Relaxed structures from a DFT study of the gas-phase protolysis CuI + HCOOH → Cu(HCOO) + HI

They can include metastable forms and fragments. Learned potentials proposed many of the starting structures.

The reactants' complex (1 C, 1 Cu, 2 H, 1 I and 2 O atoms, singlet), relaxed in ωB97X-D3(BJ):
7
pbc="F F F"
Cu 1.067 0.466 1.289
I 0.678 2.816 1.326
O 0.535 -1.202 0.36
C -0.29 -1.06 -0.536
H -0.657 -1.922 -1.117
O -0.834 0.066 -0.924
H -0.5 0.837 -0.397
